Relaxed structures: amorphous Si0.5Zr0.5O1.45N0.36 on 4H-SiC

The learned potential PET-MAD made the insulator by melting and quenching. DFT then relaxed each cell, the stacks only partly.

A periodic stack with two interfaces, and hydrogen caps where the channel is cut (C120H24N16O64Si139Zr19), relaxed in r2SCAN:
382
Lattice="9.2284 5.328 0 -9.2284 5.328 0 0 0 46.18" pbc="T T T"
Si 1.592 2.72 0.008
Si -1.56 8.023 0.026
Si 4.624 7.982 0.042
Si -1.515 2.679 0.066
Si -0.001 5.31 0.051
Si 6.17 5.329 0.136
C -4.63 4.47 0.479
C 0.032 1.788 0.604
C 4.616 4.436 0.576
C -6.143 7.097 0.633
C -3.068 7.089 0.591
C -0.011 7.112 0.582
C 3.088 7.108 0.621
C 1.537 9.76 0.576
C -3.065 1.775 0.681
C -1.534 4.441 0.68
C 1.542 4.472 0.665
C 7.703 4.457 0.679
Si 0.011 1.777 2.507
Si -7.686 4.44 2.486
Si -1.537 4.441 2.537
Si 1.54 4.446 2.525
Si 4.609 4.437 2.502
Si 7.697 4.443 2.547
Si -4.623 4.454 2.464
Si -6.15 7.095 2.502
Si -3.076 7.095 2.497
Si -0.002 7.105 2.5
Si 3.076 7.103 2.506
Si -3.074 1.774 2.551
C -1.538 0.888 3.142
C 1.538 0.888 3.142
C -6.152 3.552 3.142
C -3.076 3.552 3.142
C 0 3.552 3.142
C 3.076 3.552 3.142
C 6.152 3.552 3.142
C -4.614 6.216 3.142
C -1.538 6.216 3.142
C 1.538 6.216 3.142
C 4.614 6.216 3.142
C 0 8.88 3.142
Si -1.538 0.888 5.036
Si 1.538 0.888 5.036
Si -6.152 3.552 5.036
Si -3.076 3.552 5.036
Si 0 3.552 5.036
Si 3.076 3.552 5.036
Si 6.152 3.552 5.036
Si -4.614 6.216 5.036
Si -1.538 6.216 5.036
Si 1.538 6.216 5.036
Si 4.614 6.216 5.036
Si 0 8.88 5.036
C -3.076 1.776 5.666
C 0 1.776 5.666
C 3.076 1.776 5.666
C -7.69 4.44 5.666
C -4.614 4.44 5.666
C -1.538 4.44 5.666
C 1.538 4.44 5.666
C 4.614 4.44 5.666
C 7.69 4.44 5.666
C -3.076 7.104 5.666
C 0 7.104 5.666
C 3.076 7.104 5.666
Si -3.076 1.776 7.554
Si 0 1.776 7.554
Si 3.076 1.776 7.554
Si -7.69 4.44 7.554
Si -4.614 4.44 7.554
Si -1.538 4.44 7.554
Si 1.538 4.44 7.554
Si 4.614 4.44 7.554
Si 7.69 4.44 7.554
Si -3.076 7.104 7.554
Si 0 7.104 7.554
Si 3.076 7.104 7.554
C 0 0 8.178
C -4.614 2.664 8.178
C -1.538 2.664 8.178
C 1.538 2.664 8.178
C 4.614 2.664 8.178
C -6.152 5.328 8.178
C -3.076 5.328 8.178
C 0 5.328 8.178
C 3.076 5.328 8.178
C 6.152 5.328 8.178
C -1.538 7.992 8.178
C 1.538 7.992 8.178
Si 0 0 10.071
Si -4.614 2.664 10.071
Si -1.538 2.664 10.071
Si 1.538 2.664 10.071
Si 4.614 2.664 10.071
Si -6.152 5.328 10.071
Si -3.076 5.328 10.071
Si 0 5.328 10.071
Si 3.076 5.328 10.071
Si 6.152 5.328 10.071
Si -1.538 7.992 10.071
Si 1.538 7.992 10.071
C -3.076 1.776 10.702
C 0 1.776 10.702
C 3.076 1.776 10.702
C -7.69 4.44 10.702
C -4.614 4.44 10.702
C -1.538 4.44 10.702
C 1.538 4.44 10.702
C 4.614 4.44 10.702
C 7.69 4.44 10.702
C -3.076 7.104 10.702
C 0 7.104 10.702
C 3.076 7.104 10.702
H -3.076 1.776 11.772
H 0 1.776 11.772
H 3.076 1.776 11.772
H -7.69 4.44 11.772
H -4.614 4.44 11.772
H -1.538 4.44 11.772
H 1.538 4.44 11.772
H 4.614 4.44 11.772
H 7.69 4.44 11.772
H -3.076 7.104 11.772
H 0 7.104 11.772
H 3.076 7.104 11.772
H -3.076 1.776 15.632
H 0 1.776 15.632
H 3.076 1.776 15.632
H -7.69 4.44 15.632
H -4.614 4.44 15.632
H -1.538 4.44 15.632
H 1.538 4.44 15.632
H 4.614 4.44 15.632
H 7.69 4.44 15.632
H -3.076 7.104 15.632
H 0 7.104 15.632
H 3.076 7.104 15.632
C -3.076 1.776 16.702
C 0 1.776 16.702
C 3.076 1.776 16.702
C -7.69 4.44 16.702
C -4.614 4.44 16.702
C -1.538 4.44 16.702
C 1.538 4.44 16.702
C 4.614 4.44 16.702
C 7.69 4.44 16.702
C -3.076 7.104 16.702
C 0 7.104 16.702
C 3.076 7.104 16.702
Si 0 0 17.333
Si -4.614 2.664 17.333
Si -1.538 2.664 17.333
Si 1.538 2.664 17.333
Si 4.614 2.664 17.333
Si -6.152 5.328 17.333
Si -3.076 5.328 17.333
Si 0 5.328 17.333
Si 3.076 5.328 17.333
Si 6.152 5.328 17.333
Si -1.538 7.992 17.333
Si 1.538 7.992 17.333
C 0 0 19.227
C -4.614 2.664 19.227
C -1.538 2.664 19.227
C 1.538 2.664 19.227
C 4.614 2.664 19.227
C -6.152 5.328 19.227
C -3.076 5.328 19.227
C 0 5.328 19.227
C 3.076 5.328 19.227
C 6.152 5.328 19.227
C -1.538 7.992 19.227
C 1.538 7.992 19.227
Si -3.076 1.776 19.85
Si 0 1.776 19.85
Si 3.076 1.776 19.85
Si -7.69 4.44 19.85
Si -4.614 4.44 19.85
Si -1.538 4.44 19.85
Si 1.538 4.44 19.85
Si 4.614 4.44 19.85
Si 7.69 4.44 19.85
Si -3.076 7.104 19.85
Si 0 7.104 19.85
Si 3.076 7.104 19.85
C -3.076 1.776 21.738
C 0 1.776 21.738
C 3.076 1.776 21.738
C -7.69 4.44 21.738
C -4.614 4.44 21.738
C -1.538 4.44 21.738
C 1.538 4.44 21.738
C 4.614 4.44 21.738
C 7.69 4.44 21.738
C -3.076 7.104 21.738
C 0 7.104 21.738
C 3.076 7.104 21.738
Si -1.538 0.888 22.369
Si 1.538 0.888 22.369
Si -6.152 3.552 22.369
Si -3.076 3.552 22.369
Si 0 3.552 22.369
Si 3.076 3.552 22.369
Si 6.152 3.552 22.369
Si -4.614 6.216 22.369
Si -1.538 6.216 22.369
Si 1.538 6.216 22.369
Si 4.614 6.216 22.369
Si 0 8.88 22.369
C -1.538 0.888 24.262
C 1.538 0.888 24.262
C -6.152 3.552 24.262
C -3.076 3.552 24.262
C 0 3.552 24.262
C 3.076 3.552 24.262
C 6.152 3.552 24.262
C -4.614 6.216 24.262
C -1.538 6.216 24.262
C 1.538 6.216 24.262
C 4.614 6.216 24.262
C 0 8.88 24.262
Si -0.008 1.774 24.886
Si 3.072 1.78 24.912
Si -4.613 4.44 24.862
Si -1.534 4.442 24.878
Si 1.538 4.447 24.893
Si 4.623 4.421 24.926
Si 7.702 4.451 24.916
Si -3.085 7.095 24.889
Si -0.004 7.109 24.884
Si 3.072 7.103 24.894
Si 6.152 7.094 24.875
Si 1.527 9.759 24.926
C -4.617 4.431 26.727
C 6.141 7.084 26.744
C -0.027 1.797 26.767
C 3.034 1.77 26.819
C -1.531 4.441 26.765
C 4.64 4.38 26.838
C 1.532 4.474 26.784
C 7.719 4.471 26.83
C -3.103 7.066 26.776
C -0.03 7.122 26.757
C 3.062 7.094 26.792
C 1.518 9.742 26.864
Si -1.591 7.999 27.347
Si 4.603 7.98 27.317
Si -1.57 2.668 27.359
Si 1.483 2.711 27.372
Si -6.154 5.291 27.372
Si -3.08 5.292 27.352
Si 3.107 5.304 27.408
Si 6.164 5.325 27.45
Si -0.016 5.367 27.396
Si 0.026 0.081 27.528
Si -4.631 7.896 27.548
Si 1.51 7.935 27.463
O -4.461 2.739 28.957
O -1.793 2.79 29.012
O 1.24 2.829 28.988
O -6.047 5.2 28.995
O 3.223 5.302 29.012
O -0.083 5.559 29.027
O -1.821 8.041 28.958
O -3.077 5.048 29.061
O 6.233 5.361 29.1
O 1.426 7.68 29.105
N 0.054 0.368 29.275
N -4.611 7.517 29.251
Si -3.165 3.454 29.61
Si -5.602 6.369 30.034
Si 0.763 1.736 30.106
Si 0.566 6.65 30.085
Zr -1.175 9.67 30.365
Zr 4.552 5.22 30.488
Zr -2.826 6.989 30.578
O 2.222 1.357 30.788
N -0.53 7.655 30.976
O 6.163 3.795 31.091
O -3.261 3.173 31.195
O -4.619 5.788 31.233
O 1.047 5.712 31.347
O 3.466 3.849 31.388
O 3.592 6.734 31.405
N 0.152 2.461 31.582
O -1.687 5.227 31.577
Zr -1.607 3.424 32.301
Zr 1.826 3.975 32.302
N 8.284 4.975 32.315
O -2.597 7.31 32.62
O -7.068 4.75 32.748
O 5.276 5.626 32.79
Zr -0.666 6.667 32.775
Zr -5.215 4.552 32.94
Si 3.908 6.529 32.986
Zr 0.627 0.697 33.148
Zr 6.549 4.079 33.195
O 2.395 2.432 33.626
O 0.189 4.633 33.661
O 2.789 5.542 33.74
O 4.127 7.987 33.66
O 0.912 7.4 34.006
O -2.081 3.884 34.237
O -5.059 5.909 34.339
N -0.304 1.964 34.608
O 4.931 3.11 34.559
Si -5.591 7.417 34.642
O -1.387 8.08 34.614
Si -0.584 3.619 34.87
O 0.459 9.991 34.989
O 6.771 5.079 35.135
Si 0.175 8.386 35.12
Zr 1.442 5.805 35.448
Zr -0.953 0.622 36.09
O 0.128 4.375 36.113
O 3.067 2.242 36.169
Zr -3.051 8.636 36.253
N 0.649 7.509 36.511
O 2.819 5.34 36.747
O -3.332 6.915 37.179
O -1.239 9.149 37.219
N -1.699 2.051 37.398
O 5.151 4.378 37.503
O 0.694 1.145 37.773
Si 3.951 5.357 37.896
Si -0.265 7.963 37.897
Zr 2.348 2.427 37.983
O 4.49 6.825 38.226
O -2.919 4.601 38.407
Si -0.431 2.138 38.51
Si -2.7 6.199 38.482
O -1.146 6.695 38.489
Zr -3.187 2.702 38.77
O 0.689 3.276 38.997
O 3.16 4.378 39.069
O -5.887 6.678 39.233
O 0.396 8.595 39.231
O -1.276 2.104 39.93
O -3.372 6.718 39.889
Si -4.866 6.824 40.518
O -4.125 2.903 40.55
Si 3.428 4.376 40.734
O 4.561 5.534 40.808
Zr -0.057 8.66 41.187
N 3.988 2.926 41.335
Zr 0.203 3.194 41.26
Si 4.708 6.988 41.493
O 2.025 4.656 41.566
O -5.174 5.754 41.734
O 0.21 6.985 42.006
N -1.081 4.236 42.213
N 1.395 9.694 42.169
N 3.277 7.374 42.269
O -1.556 9.612 42.266
N 1.132 1.729 42.37
O 6.048 6.871 42.446
Zr -5.936 4.068 42.657
Zr 1.757 6.302 43.12
Zr 3.127 2.213 43.188
Si -8.129 5.641 43.302
Si -1.413 4.381 43.812
Si -1.527 9.755 43.843
Si -2.984 1.833 43.98
N -6.529 5.497 44.252
N 9.077 5.25 44.431
N -1.686 2.765 44.52
O -2.727 5.217 44.471
O 2.948 5.362 44.516
O 1.599 7.84 44.509
O -4.646 7.893 44.527
O 1.796 2.856 44.609
O -0.109 5.164 44.571
O 6.422 5.502 44.561
O 4.846 7.806 44.572
O -1.716 8.329 44.585
Si -6.23 5.378 46.021
Si -3.022 5.32 46.106
Si 3.057 5.333 46.128
Si -4.615 7.965 46.142
Si 1.551 7.974 46.128
Si 0.006 0.009 46.175

A periodic stack with two interfaces, and hydrogen caps where the channel is cut (C120H24N16O64Si139Zr19), relaxed in r2SCAN:
382
Lattice="9.2284 5.328 0 -9.2284 5.328 0 0 0 45.7089" pbc="T T T"
Si -0.006 0.015 0.026
Si -4.626 2.699 0.036
Si 4.597 2.672 0.006
Si 6.141 5.319 0.025
Si 1.527 8.015 0.012
Si -6.181 5.36 0.074
Si -3.088 5.36 0.092
C -0.028 1.793 0.592
C 3.061 1.807 0.648
C -1.552 4.441 0.617
C 1.524 4.443 0.625
C 4.591 4.448 0.601
C -3.074 7.131 0.61
C -0.005 7.102 0.598
C 3.069 7.113 0.577
C 6.126 7.1 0.646
C -1.529 9.751 0.582
C -7.71 4.452 0.658
C -4.638 4.474 0.665
Si -0.008 1.782 2.502
Si 3.074 1.786 2.522
Si -4.62 4.447 2.539
Si -1.536 4.436 2.511
Si 1.537 4.436 2.506
Si 4.606 4.441 2.503
Si -3.07 7.111 2.511
Si -0.004 7.103 2.495
Si 3.076 7.101 2.499
Si 6.149 7.102 2.517
Si -1.53 9.759 2.497
Si 1.531 9.769 2.532
C -1.538 0.888 3.142
C 1.538 0.888 3.142
C -6.152 3.552 3.142
C -3.076 3.552 3.142
C 0 3.552 3.142
C 3.076 3.552 3.142
C 6.152 3.552 3.142
C -4.614 6.216 3.142
C -1.538 6.216 3.142
C 1.538 6.216 3.142
C 4.614 6.216 3.142
C 0 8.88 3.142
Si -1.538 0.888 5.036
Si 1.538 0.888 5.036
Si -6.152 3.552 5.036
Si -3.076 3.552 5.036
Si 0 3.552 5.036
Si 3.076 3.552 5.036
Si 6.152 3.552 5.036
Si -4.614 6.216 5.036
Si -1.538 6.216 5.036
Si 1.538 6.216 5.036
Si 4.614 6.216 5.036
Si 0 8.88 5.036
C -3.076 1.776 5.666
C 0 1.776 5.666
C 3.076 1.776 5.666
C -7.69 4.44 5.666
C -4.614 4.44 5.666
C -1.538 4.44 5.666
C 1.538 4.44 5.666
C 4.614 4.44 5.666
C 7.69 4.44 5.666
C -3.076 7.104 5.666
C 0 7.104 5.666
C 3.076 7.104 5.666
Si -3.076 1.776 7.554
Si 0 1.776 7.554
Si 3.076 1.776 7.554
Si -7.69 4.44 7.554
Si -4.614 4.44 7.554
Si -1.538 4.44 7.554
Si 1.538 4.44 7.554
Si 4.614 4.44 7.554
Si 7.69 4.44 7.554
Si -3.076 7.104 7.554
Si 0 7.104 7.554
Si 3.076 7.104 7.554
C 0 0 8.178
C -4.614 2.664 8.178
C -1.538 2.664 8.178
C 1.538 2.664 8.178
C 4.614 2.664 8.178
C -6.152 5.328 8.178
C -3.076 5.328 8.178
C 0 5.328 8.178
C 3.076 5.328 8.178
C 6.152 5.328 8.178
C -1.538 7.992 8.178
C 1.538 7.992 8.178
Si 0 0 10.071
Si -4.614 2.664 10.071
Si -1.538 2.664 10.071
Si 1.538 2.664 10.071
Si 4.614 2.664 10.071
Si -6.152 5.328 10.071
Si -3.076 5.328 10.071
Si 0 5.328 10.071
Si 3.076 5.328 10.071
Si 6.152 5.328 10.071
Si -1.538 7.992 10.071
Si 1.538 7.992 10.071
C -3.076 1.776 10.702
C 0 1.776 10.702
C 3.076 1.776 10.702
C -7.69 4.44 10.702
C -4.614 4.44 10.702
C -1.538 4.44 10.702
C 1.538 4.44 10.702
C 4.614 4.44 10.702
C 7.69 4.44 10.702
C -3.076 7.104 10.702
C 0 7.104 10.702
C 3.076 7.104 10.702
H -3.076 1.776 11.772
H 0 1.776 11.772
H 3.076 1.776 11.772
H -7.69 4.44 11.772
H -4.614 4.44 11.772
H -1.538 4.44 11.772
H 1.538 4.44 11.772
H 4.614 4.44 11.772
H 7.69 4.44 11.772
H -3.076 7.104 11.772
H 0 7.104 11.772
H 3.076 7.104 11.772
H -3.076 1.776 15.632
H 0 1.776 15.632
H 3.076 1.776 15.632
H -7.69 4.44 15.632
H -4.614 4.44 15.632
H -1.538 4.44 15.632
H 1.538 4.44 15.632
H 4.614 4.44 15.632
H 7.69 4.44 15.632
H -3.076 7.104 15.632
H 0 7.104 15.632
H 3.076 7.104 15.632
C -3.076 1.776 16.702
C 0 1.776 16.702
C 3.076 1.776 16.702
C -7.69 4.44 16.702
C -4.614 4.44 16.702
C -1.538 4.44 16.702
C 1.538 4.44 16.702
C 4.614 4.44 16.702
C 7.69 4.44 16.702
C -3.076 7.104 16.702
C 0 7.104 16.702
C 3.076 7.104 16.702
Si 0 0 17.333
Si -4.614 2.664 17.333
Si -1.538 2.664 17.333
Si 1.538 2.664 17.333
Si 4.614 2.664 17.333
Si -6.152 5.328 17.333
Si -3.076 5.328 17.333
Si 0 5.328 17.333
Si 3.076 5.328 17.333
Si 6.152 5.328 17.333
Si -1.538 7.992 17.333
Si 1.538 7.992 17.333
C 0 0 19.227
C -4.614 2.664 19.227
C -1.538 2.664 19.227
C 1.538 2.664 19.227
C 4.614 2.664 19.227
C -6.152 5.328 19.227
C -3.076 5.328 19.227
C 0 5.328 19.227
C 3.076 5.328 19.227
C 6.152 5.328 19.227
C -1.538 7.992 19.227
C 1.538 7.992 19.227
Si -3.076 1.776 19.85
Si 0 1.776 19.85
Si 3.076 1.776 19.85
Si -7.69 4.44 19.85
Si -4.614 4.44 19.85
Si -1.538 4.44 19.85
Si 1.538 4.44 19.85
Si 4.614 4.44 19.85
Si 7.69 4.44 19.85
Si -3.076 7.104 19.85
Si 0 7.104 19.85
Si 3.076 7.104 19.85
C -3.076 1.776 21.738
C 0 1.776 21.738
C 3.076 1.776 21.738
C -7.69 4.44 21.738
C -4.614 4.44 21.738
C -1.538 4.44 21.738
C 1.538 4.44 21.738
C 4.614 4.44 21.738
C 7.69 4.44 21.738
C -3.076 7.104 21.738
C 0 7.104 21.738
C 3.076 7.104 21.738
Si -1.538 0.888 22.369
Si 1.538 0.888 22.369
Si -6.152 3.552 22.369
Si -3.076 3.552 22.369
Si 0 3.552 22.369
Si 3.076 3.552 22.369
Si 6.152 3.552 22.369
Si -4.614 6.216 22.369
Si -1.538 6.216 22.369
Si 1.538 6.216 22.369
Si 4.614 6.216 22.369
Si 0 8.88 22.369
C -1.538 0.888 24.262
C 1.538 0.888 24.262
C -6.152 3.552 24.262
C -3.076 3.552 24.262
C 0 3.552 24.262
C 3.076 3.552 24.262
C 6.152 3.552 24.262
C -4.614 6.216 24.262
C -1.538 6.216 24.262
C 1.538 6.216 24.262
C 4.614 6.216 24.262
C 0 8.88 24.262
Si -3.071 1.777 24.858
Si 0.006 1.765 24.938
Si -7.684 4.446 24.908
Si -4.611 4.448 24.912
Si -1.549 4.431 24.874
Si 1.54 4.437 24.864
Si 4.611 4.435 24.902
Si -6.151 7.103 24.909
Si -3.066 7.097 24.919
Si -0.001 7.102 24.869
Si 3.077 7.102 24.871
Si -1.532 9.763 24.909
C -1.551 4.403 26.742
C 1.535 4.438 26.721
C 0.013 7.089 26.727
C 6.165 7.094 26.71
C -7.658 4.442 26.794
C 4.609 4.43 26.81
C -4.598 4.452 26.821
C -6.142 7.108 26.794
C -3.036 7.081 26.836
C 3.089 7.096 26.751
C -1.526 9.753 26.816
C 0.023 1.747 26.953
Si -4.61 2.662 27.322
Si -0.017 5.308 27.288
Si 1.56 7.973 27.334
Si -1.561 2.649 27.392
Si 1.589 2.708 27.431
Si 3.047 5.335 27.372
Si 6.154 5.324 27.351
Si -4.583 7.965 27.44
Si -1.491 7.967 27.439
Si -6.128 5.344 27.493
Si -3.04 5.301 27.484
Si 0.035 10.565 27.53
O -0.147 5.183 28.899
O 4.74 7.861 28.946
O 2.826 5.373 29.003
O 6.136 5.566 28.986
O -4.535 7.878 29.045
O 1.463 7.969 28.957
O -1.847 2.634 29.101
O 1.752 2.972 29.076
O -2.841 5.202 29.136
O -6.046 5.471 29.111
O -1.212 7.978 29.078
O 0.088 10.189 29.161
Si 6.005 7.08 29.592
Si 0.178 8.619 29.733
Si 2.176 4.268 30.009
Zr -1.342 4.696 30.359
Zr -5.528 6.883 30.499
O 3.468 3.832 30.934
O 0.948 4.773 30.986
N 5.734 6.898 31.21
O 0.433 8.121 31.256
O 1.912 1.762 31.409
O -1.494 6.232 31.763
O -1.283 3.012 31.913
Zr 4.675 5.155 31.942
O 2.981 6.294 32.057
N -4.236 6.525 32.069
O 8.708 5.614 32.196
Zr 1.092 6.439 32.281
Si -2.737 7.257 32.317
N -2.785 9.014 32.295
Si -2.607 2.166 32.485
Zr 0.584 1.886 32.725
Si 7.554 4.818 33.014
O -3.309 3.265 33.506
N 6.538 6.132 33.578
N 1.038 4.343 33.716
O 3.982 4.386 33.753
O -2.674 7.041 34.02
O -7.502 6.3 34.093
O -0.905 9.38 34.235
O 1.5 7.026 34.268
Zr -3.337 5.067 34.398
Zr 4.916 2.839 34.608
O -0.62 2.466 34.779
Si -0.163 4.063 34.901
Zr 2.437 4.907 35.107
O -5.1 6.162 35.109
N -1.436 5.117 35.228
Si -6.713 5.694 35.348
O -6.889 4.034 35.419
Zr -2.942 1.95 35.476
Si 1.485 7.992 35.592
Si -1.143 9.279 35.832
O -3.891 3.79 35.941
O 3.797 3.541 36.13
O -2.768 8.846 36.053
N 0.796 4.183 36.411
O 8.21 5.466 36.44
N -0.046 8.057 36.352
O 2.268 6.758 36.519
N 4.966 6.141 36.599
O -7.376 6.335 36.677
Zr 0.049 1.918 36.848
Zr -0.423 5.988 36.957
O -1.913 2.633 37.06
Si 3.621 6.581 37.508
Zr 5.274 4.166 37.685
Zr -3.235 4.148 37.907
O -2.039 5.689 37.983
O 3.739 8.061 38.157
O 3.377 5.223 38.426
O -4.486 7.895 38.681
N 0.172 2.342 38.91
N -4.857 5.146 38.907
O 0.643 5.944 38.93
O 6.974 4.115 38.963
Si -5.894 3.865 39.304
Zr 1.737 3.949 39.377
O 1.784 9.594 39.39
N -2.654 3.048 39.635
Si -5.063 6.695 39.619
O 2.556 1.785 39.665
Zr 0.9 0.598 40.133
Si -1.005 2.918 40.07
Si -0.15 5.996 40.384
Si -1.795 8.818 40.369
O -1.351 7.177 40.455
O 3.881 8.401 40.629
N -0.235 4.323 40.688
Si -3.756 2.895 40.914
O -0.767 1.656 41.15
O 2.478 4.164 41.101
O -4.433 6.731 41.125
O -0.469 9.559 41.083
O -2.893 8.983 41.556
O 0.779 6.521 41.657
O 5.732 6.827 41.709
O -7.567 5.887 41.923
O -3.34 4.073 41.974
Zr 7.255 6.233 42.739
Zr -3.371 7.375 42.68
Zr 0.144 8.167 42.703
Zr 1.508 4.489 42.857
Si 1.6 0.953 43.458
Si -3.174 3.714 43.519
N -1.486 7.864 43.826
N 1.507 2.588 43.915
N -1.858 2.68 43.92
O 0.137 0.153 44.005
O 2.904 5.244 44.029
O -4.505 2.974 44.127
O -3.11 5.281 44.117
O 0.053 5.256 44.054
O 6.258 5.269 44.119
O -4.576 7.934 44.072
O 1.485 8.145 44.084
O -6.391 5.483 44.157
Si -1.526 7.966 45.582
Si -1.589 2.663 45.66
Si 1.522 2.688 45.67
Si -0.007 5.323 45.679
Si 3.047 5.326 45.66
